Relaxed structures from a DFT study of one added water molecule (whole or as two hydroxyls) in amorphous In-Ga-Zn oxide (In:Ga:Zn = 1:1:2)

They can include metastable forms and reference structures, such as a clean host or a free molecule. Learned potentials proposed many of the starting structures, and made any amorphous part.

A periodic cell (Ga18H2In18O91Zn36), relaxed in r2SCAN:
165
Lattice="12.9094 0 0 0 12.9094 0 0 0 12.9094" pbc="T T T"
Ga 9.562 0.141 0.063
O 6.135 6.046 0.139
O 7.538 8.904 0.083
Ga 7.655 2.738 0.203
Ga 9.323 8.399 0.247
O 4.361 3.567 0.3
O 6.533 1.32 0.379
O 2.855 10.407 0.359
O 0.422 4.814 0.531
O 2.711 7.208 0.549
Zn 3.975 11.916 0.451
In 11.19 5.579 0.63
Ga 3.66 8.805 0.673
O 5.89 11.615 0.738
O 0.875 0.136 0.785
O 9.364 6.655 0.791
Ga 12.129 8.914 0.991
O 3.657 0.807 1.164
Zn 7.68 5.896 1.205
Zn 12.397 11.839 1.267
Zn 6.419 9.834 1.378
O 10.378 9.216 1.517
O 10.977 3.714 1.641
In 1.016 6.669 1.613
O 9.13 12.262 1.627
O 7.713 3.872 1.698
Ga 2.005 0.852 2.004
Zn 5.298 1.482 1.968
O 4.877 8.835 2.022
Zn 7.245 12.325 2.037
In 3.308 4.039 2.064
O 1.676 2.649 2.167
O 0.578 8.646 2.169
In 0.025 3.882 2.495
Zn 9.461 3.999 2.704
O 12.121 6.082 2.656
O 7.446 10.479 2.928
Zn 6.249 4.458 3.044
O 1.838 5.249 2.966
O 4.582 5.436 3.03
O 7.126 6.384 3.037
In 9.564 10.509 2.973
O 11.922 11.004 2.978
O 6.57 0.748 3.224
O 4.544 2.779 3.229
In 5.215 7.356 3.43
O 2.126 12.873 3.581
O 12.11 1.092 3.764
Zn 8.707 7.084 3.823
Zn 0.119 9.49 3.818
O 9.153 2.567 4.16
O 9.569 5.37 4.189
O 9.478 8.73 4.312
Ga 11.621 12.285 4.277
Ga 7.557 1.687 4.387
O 9.855 11.956 4.495
O 12.398 3.952 4.59
Zn 2.824 5.613 4.61
Zn 6.528 10.222 4.603
Zn 3.068 11.554 4.613
Zn 0.958 0.91 4.719
O 6.675 3.386 4.739
In 12.025 6.113 4.742
O 1.649 10.216 4.761
In 11.067 2.458 4.899
O 4.989 11.418 4.924
O 3.557 7.356 5.002
O 6.121 8.391 4.979
Ga 4.794 2.909 5.052
Zn 8.354 4.27 5.223
O 12.906 8.084 5.277
Zn 2.01 8.431 5.491
O 3.83 4.319 5.701
O 7.413 0.568 5.839
O 1.129 5.554 5.821
Ga 5.637 12.877 5.814
O 12.585 12.315 5.853
O 4.706 1.49 6.14
O 1.532 2.008 6.074
Ga 9.046 8.984 6.086
Zn 8.852 12.189 6.087
O 7.874 10.448 6.163
Zn 0.973 3.731 6.416
Zn 0.949 10.942 6.459
H 1.228 6.214 6.556
In 4.915 8.016 6.607
H 3.742 4.484 6.676
O 11.16 6.315 6.652
O 2.676 11.962 6.689
O 8.325 7.429 6.804
O 11.023 2.19 6.923
O 8.957 4.263 7.022
O 3.123 9.227 7.012
O 10.533 9.334 7.14
Zn 11.642 0.357 7.32
Ga 9.469 6.05 7.251
Zn 2.016 0.759 7.41
In 12.141 8.034 7.48
Ga 3.99 10.913 7.536
O 5.485 12.189 7.588
O 9.858 12.591 7.684
O 5.824 6.566 7.859
O 1.129 7.207 7.885
Zn 6.952 10.806 7.894
O 5.462 9.604 7.953
Ga 9.961 3.135 8.082
O 0.375 10.091 8.135
O 3.298 4.977 8.254
O 1.153 3.603 8.448
Zn 10.3 10.674 8.412
O 0.251 0.58 8.5
Zn 5.244 1.025 8.477
Zn 7.479 7.261 8.691
Zn 1.386 5.534 8.835
In 2.011 8.9 8.828
O 3.211 0.933 8.962
Ga 4.56 6.016 9.019
O 5.277 2.879 9.054
O 9.076 6.128 9.07
O 8.422 10.822 9.099
O 11.125 4.014 9.22
Zn 0.036 2.357 9.311
In 3.21 3.14 9.318
Zn 0.069 11.701 9.345
O 3.712 7.681 9.448
O 3.372 10.805 9.383
In 8.842 0.018 9.549
O 9.154 2.206 9.529
O 11.743 7.164 9.552
O 6.825 0.705 9.851
Ga 10.659 5.751 9.921
O 11.128 11.563 9.884
Zn 6.941 2.651 10.007
In 4.991 9.355 10.053
Ga 2.985 12.478 10.217
O 6.906 8.218 10.252
O 4.482 5.441 10.798
O 1.314 5.771 10.797
O 6.13 10.859 10.834
O 1.501 8.685 10.891
O 1.279 12.096 10.894
In 8.008 9.999 11.003
Zn 12.907 7.389 11.052
O 12.459 2.3 11.192
O 2.373 2.786 11.196
In 10.48 2.968 11.165
In 2.966 6.974 11.381
O 4.138 0.109 11.556
O 6.976 3.672 11.641
O 10.547 4.996 11.613
O 9.866 9.283 11.62
Zn 11.082 10.823 11.638
O 8.55 12.243 11.598
Zn 1.066 4.033 11.83
In 6.324 12.704 11.762
O 4.537 8.433 11.95
Zn 0.117 0.621 11.99
Zn 6.35 7.598 12.033
Zn 1.434 10.362 11.97
Ga 5.444 4.627 12.149
Zn 3.594 1.892 12.383
O 9.284 1.984 12.599
O 11.302 12.624 12.627
O 12.586 10.314 12.818
O 12.248 7.356 12.894

A periodic cell (Ga18H2In18O91Zn36), relaxed in HSE06:
165
Lattice="12.9094 0 0 0 12.9094 0 0 0 12.9094" pbc="T T T"
Ga 9.554 0.145 0.055
O 6.151 6.053 0.126
O 7.535 8.907 0.085
Ga 7.651 2.742 0.194
Ga 9.315 8.403 0.248
O 4.34 3.598 0.303
O 6.516 1.335 0.351
O 2.859 10.413 0.364
Zn 3.978 11.927 0.45
O 0.425 4.829 0.534
O 2.693 7.229 0.536
In 11.191 5.581 0.623
Ga 3.655 8.811 0.674
O 5.892 11.626 0.738
O 0.85 0.157 0.805
O 9.371 6.657 0.769
Ga 12.12 8.906 0.992
O 3.642 0.817 1.164
Zn 7.688 5.901 1.201
Zn 12.39 11.834 1.268
Zn 6.413 9.839 1.38
O 10.371 9.217 1.515
O 10.985 3.739 1.645
In 1.018 6.669 1.611
O 9.131 12.256 1.614
O 7.713 3.875 1.687
Ga 1.994 0.87 2.006
Zn 5.293 1.482 1.962
O 4.875 8.821 2.016
Zn 7.252 12.319 2.041
In 3.312 4.04 2.079
O 1.671 2.667 2.172
O 0.566 8.631 2.164
In 0.026 3.903 2.49
Zn 9.459 3.991 2.706
O 12.135 6.085 2.666
O 7.451 10.478 2.925
O 1.851 5.262 2.957
O 4.581 5.44 3.047
O 7.113 6.399 3.024
In 9.559 10.502 2.971
O 11.922 11 2.986
Zn 6.259 4.477 3.052
O 6.593 0.773 3.195
O 4.543 2.783 3.229
In 5.212 7.358 3.431
O 2.128 12.891 3.58
O 12.089 1.086 3.789
Zn 8.699 7.072 3.841
Zn 0.137 9.488 3.811
O 9.16 2.563 4.173
O 9.531 5.355 4.186
O 9.46 8.733 4.311
Ga 11.61 12.276 4.281
Ga 7.561 1.69 4.381
O 9.852 11.933 4.492
O 12.385 3.959 4.568
Zn 2.842 5.613 4.609
Zn 6.535 10.217 4.603
Zn 3.073 11.562 4.602
Zn 0.942 0.905 4.72
O 6.674 3.382 4.736
In 12.069 6.113 4.747
O 1.665 10.209 4.755
In 11.071 2.471 4.902
O 5.001 11.435 4.894
Ga 4.8 2.906 5.048
O 3.568 7.353 5.011
O 6.103 8.392 4.978
Zn 8.353 4.253 5.245
O 0.013 8.074 5.279
Zn 2.022 8.431 5.494
O 3.82 4.297 5.708
O 7.414 0.556 5.816
O 1.14 5.539 5.829
Ga 5.64 12.871 5.811
O 12.573 12.3 5.851
O 4.73 1.491 6.133
O 1.524 1.994 6.08
Ga 9.06 8.977 6.089
Zn 8.855 12.184 6.085
O 7.884 10.437 6.17
Zn 1.017 3.722 6.448
Zn 0.957 10.941 6.449
H 1.23 6.201 6.558
O 11.161 6.326 6.629
In 4.917 8.022 6.608
H 3.76 4.481 6.676
O 2.687 11.953 6.685
O 8.336 7.422 6.799
O 11.002 2.181 6.912
O 8.963 4.268 7.038
O 3.132 9.221 7.02
O 10.536 9.315 7.156
Zn 11.634 0.353 7.318
Ga 9.48 6.051 7.252
Zn 2.013 0.741 7.413
In 12.144 8.024 7.478
Ga 3.987 10.91 7.548
O 5.483 12.182 7.577
O 9.846 12.586 7.699
O 5.807 6.581 7.865
O 1.123 7.2 7.884
Zn 6.949 10.794 7.885
O 5.455 9.603 7.959
Ga 9.963 3.128 8.085
O 0.398 10.072 8.12
O 3.303 4.973 8.269
Zn 10.281 10.665 8.426
O 0.252 0.556 8.492
Zn 5.233 1.026 8.463
O 1.166 3.592 8.47
Zn 7.477 7.25 8.692
Zn 1.396 5.534 8.848
In 2.012 8.885 8.819
O 3.207 0.934 8.967
O 5.263 2.883 9.044
Ga 4.551 6.027 9.026
O 9.084 6.139 9.066
O 8.405 10.834 9.111
O 11.109 4.018 9.22
Zn 0.066 2.32 9.324
In 3.213 3.138 9.32
Zn 0.089 11.677 9.344
O 3.384 10.811 9.388
In 8.809 0.025 9.539
O 9.168 2.19 9.527
O 3.711 7.693 9.453
O 11.746 7.147 9.551
O 6.811 0.713 9.85
Ga 10.655 5.744 9.925
O 11.163 11.515 9.88
Zn 6.912 2.658 10.01
In 4.994 9.364 10.053
O 6.902 8.23 10.246
Ga 2.991 12.479 10.223
O 4.488 5.473 10.807
O 1.334 5.79 10.803
O 1.502 8.691 10.876
O 6.129 10.856 10.852
O 1.292 12.092 10.896
In 7.998 10.001 11.002
Zn -0.001 7.394 11.05
O 12.432 2.265 11.176
O 2.383 2.802 11.193
In 10.481 2.962 11.155
In 2.97 7 11.38
O 4.143 0.115 11.555
O 6.958 3.674 11.642
O 10.555 4.981 11.612
O 9.843 9.292 11.624
Zn 11.081 10.813 11.639
O 8.544 12.263 11.583
Zn 1.108 4.071 11.841
In 6.323 12.704 11.761
O 4.529 8.449 11.947
Zn 0.095 0.605 12
Zn 6.34 7.615 12.032
Zn 1.433 10.359 11.977
Ga 5.438 4.643 12.155
Zn 3.602 1.904 12.385
O 9.283 1.991 12.596
O 11.286 12.608 12.629
O 12.585 10.305 12.827
O 12.238 7.354 12.893

A periodic cell (Ga18H2In18O91Zn36), relaxed in r2SCAN:
165
Lattice="12.9094 0 0 0 12.9094 0 0 0 12.9094" pbc="T T T"
Ga 9.507 0.133 0.022
O 6.046 6.02 0.049
O 7.464 8.905 0.052
Ga 7.588 2.729 0.16
O 4.297 3.561 0.225
Ga 9.248 8.4 0.215
O 6.459 1.317 0.311
O 2.784 10.383 0.324
Zn 3.913 11.882 0.446
O 0.36 4.816 0.491
O 2.645 7.179 0.507
In 11.112 5.582 0.572
Ga 3.584 8.779 0.638
O 5.834 11.612 0.734
O 0.801 0.165 0.764
O 9.284 6.659 0.765
Ga 12.053 8.904 0.931
Zn 7.606 5.84 1.082
O 3.59 0.759 1.183
Zn 12.332 11.849 1.222
Zn 6.357 9.827 1.359
O 10.311 9.203 1.49
O 10.91 3.721 1.597
In 0.932 6.69 1.563
O 9.092 12.236 1.58
O 7.654 3.86 1.654
Zn 5.275 1.428 1.917
In 3.211 4.057 1.947
Ga 1.929 0.846 2.007
O 4.804 8.835 1.986
Zn 7.217 12.29 2.022
O 0.528 8.686 2.089
O 1.614 2.65 2.175
In 12.868 3.901 2.457
O 11.974 6.201 2.495
Zn 9.402 3.93 2.691
O 1.762 5.285 2.912
O 7.06 6.449 2.865
O 7.412 10.443 2.909
In 9.543 10.528 2.946
O 4.548 2.837 3.025
Zn 6.149 4.409 2.971
O 4.512 5.478 2.958
O 11.865 11.052 2.957
O 6.578 0.744 3.169
In 5.21 7.375 3.397
Zn 8.659 7.15 3.55
O 2.026 12.857 3.589
O 12.061 1.195 3.821
Zn 0.079 9.478 3.762
O 9.478 5.443 4.094
O 9.12 2.632 4.217
Ga 11.553 12.368 4.242
O 9.468 8.698 4.263
Ga 7.529 1.694 4.371
Zn 3.001 5.58 4.399
O 9.787 11.993 4.45
O 12.292 4.188 4.485
In 11.569 6.203 4.531
Zn 6.451 10.259 4.573
Zn 2.949 11.501 4.625
Zn 0.943 0.951 4.747
O 6.541 3.297 4.655
O 1.563 10.11 4.8
Ga 4.638 2.873 4.883
O 4.891 11.406 4.909
In 11.1 2.627 4.975
O 3.456 7.316 5.021
O 6.025 8.429 4.977
Zn 8.144 4.384 5.18
O 12.776 7.945 5.155
O 3.389 4.07 5.457
O 6.645 5.771 5.591
Zn 1.834 8.268 5.578
O 7.307 0.565 5.816
H 7.078 6.644 5.758
O 12.492 12.281 5.829
Ga 5.523 12.895 5.779
O 4.489 1.448 5.955
Ga 9 8.992 6.028
Zn 8.773 12.215 6.038
O 7.822 10.447 6.111
O 1.179 1.97 6.242
Zn 0.837 10.913 6.444
H 6.23 5.633 6.478
O 11.027 6.302 6.576
In 4.772 8.062 6.585
Zn 2.075 3.558 6.705
O 2.562 11.949 6.687
O 8.248 7.475 6.816
O 10.867 2.139 6.926
O 8.87 4.266 6.976
O 3.025 9.243 7.004
O 10.492 9.311 7.076
Ga 9.37 6.04 7.24
Zn 11.562 0.34 7.269
In 12.074 7.965 7.381
Zn 1.864 0.692 7.478
Ga 3.894 10.926 7.528
O 5.388 12.203 7.559
O 9.776 12.55 7.647
O 1.095 7.231 7.732
Zn 6.875 10.81 7.833
O 5.743 6.588 7.851
O 5.379 9.616 7.932
Ga 9.837 3.126 8.051
O 0.274 10.091 8.137
O 3.21 4.946 8.225
Zn 10.225 10.641 8.357
O 0.102 0.562 8.54
O 1.2 3.584 8.506
Zn 5.157 0.967 8.558
Zn 1.312 5.57 8.719
Zn 7.421 7.293 8.703
In 1.907 8.897 8.804
O 3.127 0.928 8.98
Ga 4.445 6.011 8.963
O 5.229 2.835 9.08
O 8.999 6.123 9.055
O 8.336 10.779 9.051
Zn 12.81 2.403 9.184
O 11.055 3.978 9.169
O 3.626 7.67 9.411
O 3.291 10.801 9.377
Zn 12.861 11.686 9.354
O 9.048 2.204 9.513
In 3.202 3.179 9.47
O 11.708 7.104 9.455
In 8.798 12.881 9.519
O 6.773 0.657 9.832
Ga 10.604 5.72 9.868
O 10.993 11.552 9.854
Zn 6.94 2.61 9.968
In 4.9 9.356 10.029
O 6.817 8.221 10.235
Ga 2.898 12.469 10.225
O 4.358 5.36 10.722
O 1.228 5.75 10.717
O 6.049 10.838 10.832
O 1.422 8.669 10.862
O 1.191 12.085 10.886
Zn 12.83 7.368 10.986
In 7.935 9.993 10.969
O 12.409 2.345 11.138
In 10.415 2.951 11.137
O 2.285 2.735 11.267
In 2.873 6.942 11.34
O 4.07 0.08 11.555
O 6.935 3.665 11.591
O 10.47 4.986 11.562
O 9.794 9.272 11.585
Zn 10.996 10.827 11.611
O 8.491 12.216 11.571
In 6.261 12.681 11.744
Zn 0.925 4.004 11.763
O 4.447 8.405 11.908
Zn 1.354 10.347 11.947
Zn 0.074 0.661 11.95
Zn 6.267 7.611 12.019
Ga 5.38 4.595 12.062
Zn 3.533 1.844 12.412
O 9.218 1.972 12.567
O 11.25 12.649 12.569
O 12.165 7.367 12.808
O 12.5 10.324 12.779

A periodic cell (Ga18H2In18O91Zn36), relaxed in HSE06:
165
Lattice="12.9094 0 0 0 12.9094 0 0 0 12.9094" pbc="T T T"
Ga 9.502 0.138 0.015
O 6.072 6.029 0.049
Ga 7.591 2.734 0.149
O 7.462 8.909 0.053
O 4.282 3.592 0.23
Ga 9.241 8.401 0.21
O 6.448 1.335 0.28
O 2.788 10.394 0.334
Zn 3.916 11.899 0.441
O 0.364 4.825 0.489
O 2.626 7.206 0.494
In 11.118 5.58 0.57
Ga 3.58 8.79 0.641
O 9.297 6.657 0.73
O 5.837 11.626 0.73
O 0.779 0.184 0.782
Ga 12.042 8.897 0.932
Zn 7.624 5.845 1.089
O 3.578 0.779 1.172
Zn 12.326 11.845 1.226
Zn 6.351 9.837 1.356
O 10.301 9.197 1.489
O 10.925 3.736 1.604
O 7.662 3.862 1.643
In 0.933 6.687 1.556
O 9.094 12.229 1.566
Zn 5.272 1.441 1.903
Ga 1.925 0.86 2.004
In 3.216 4.054 1.962
O 4.806 8.82 1.98
Zn 7.224 12.292 2.024
O 0.51 8.664 2.088
O 1.61 2.663 2.179
In 12.874 3.921 2.451
O 11.99 6.181 2.502
Zn 9.406 3.923 2.689
O 1.775 5.292 2.896
O 7.06 6.445 2.873
O 7.411 10.448 2.904
In 9.531 10.518 2.937
O 4.552 2.847 3.031
Zn 6.158 4.422 2.974
O 4.515 5.487 2.965
O 11.855 11.038 2.96
O 6.605 0.782 3.129
In 5.216 7.376 3.395
Zn 8.655 7.135 3.587
O 2.034 12.861 3.577
O 12.028 1.167 3.831
Zn 0.081 9.461 3.762
O 9.489 5.437 4.104
O 9.12 2.635 4.223
Ga 11.532 12.341 4.246
O 9.445 8.706 4.268
Ga 7.523 1.705 4.365
Zn 3.011 5.583 4.397
O 9.774 11.962 4.447
O 12.288 4.169 4.478
In 11.582 6.181 4.534
Zn 6.454 10.257 4.574
Zn 2.951 11.494 4.611
Zn 0.909 0.911 4.734
O 6.542 3.307 4.656
O 1.564 10.098 4.796
Ga 4.641 2.884 4.887
O 4.901 11.428 4.875
In 11.097 2.615 4.964
O 3.457 7.311 5.036
O 5.997 8.435 4.972
Zn 8.155 4.373 5.201
O 12.774 7.922 5.159
O 3.38 4.068 5.458
O 6.674 5.775 5.63
Zn 1.836 8.265 5.584
O 7.302 0.556 5.787
H 7.131 6.625 5.841
O 12.476 12.261 5.825
Ga 5.518 12.895 5.776
O 4.515 1.461 5.956
Ga 9.008 8.989 6.035
Zn 8.767 12.21 6.037
O 7.825 10.436 6.121
O 1.181 1.93 6.223
Zn 0.843 10.908 6.438
H 6.225 5.626 6.49
O 11.026 6.297 6.571
In 4.77 8.066 6.585
Zn 2.037 3.531 6.661
O 2.573 11.935 6.677
O 8.258 7.465 6.815
O 10.858 2.135 6.907
O 8.879 4.265 6.995
O 3.029 9.237 7.014
O 10.49 9.29 7.098
Zn 11.557 0.339 7.267
Ga 9.38 6.036 7.252
In 12.069 7.945 7.382
Zn 1.864 0.669 7.474
Ga 3.89 10.921 7.539
O 5.384 12.197 7.547
O 1.082 7.234 7.744
O 9.764 12.549 7.656
Zn 6.869 10.799 7.831
O 5.726 6.604 7.856
O 5.369 9.615 7.937
Ga 9.847 3.116 8.052
O 0.293 10.086 8.132
O 3.219 4.956 8.262
Zn 10.209 10.635 8.369
O 0.103 0.547 8.532
O 1.213 3.575 8.477
Zn 5.155 0.964 8.551
Zn 1.329 5.567 8.725
Zn 7.413 7.277 8.714
In 1.904 8.891 8.8
O 3.126 0.923 8.977
Ga 4.442 6.034 8.984
O 5.221 2.836 9.07
O 9 6.126 9.06
O 8.323 10.79 9.063
Zn 12.846 2.383 9.193
O 11.045 3.978 9.171
In 3.203 3.171 9.436
O 3.621 7.692 9.421
O 3.301 10.809 9.383
Zn 12.873 11.674 9.355
O 9.065 2.188 9.511
O 11.699 7.091 9.46
In 8.779 12.884 9.513
O 6.769 0.663 9.83
Ga 10.598 5.711 9.877
O 11.013 11.529 9.851
Zn 6.924 2.618 9.969
In 4.901 9.367 10.032
O 6.811 8.234 10.234
Ga 2.902 12.471 10.228
O 4.386 5.425 10.748
O 1.245 5.768 10.718
O 6.05 10.839 10.844
O 1.418 8.678 10.852
O 1.201 12.085 10.889
Zn 12.83 7.371 10.983
In 7.926 9.995 10.969
O 12.403 2.33 11.126
In 10.423 2.943 11.127
O 2.309 2.765 11.241
In 2.873 6.969 11.339
O 4.076 0.089 11.549
O 6.92 3.67 11.591
O 10.484 4.966 11.564
O 9.773 9.284 11.588
Zn 10.992 10.825 11.612
O 8.488 12.234 11.559
In 6.262 12.684 11.74
Zn 0.956 4.03 11.761
O 4.44 8.428 11.909
Zn 0.054 0.651 11.961
Zn 6.253 7.626 12.022
Zn 1.352 10.347 11.957
Ga 5.38 4.617 12.076
Zn 3.544 1.865 12.4
O 9.223 1.979 12.561
O 11.238 12.641 12.572
O 12.158 7.363 12.809
O 12.495 10.318 12.788
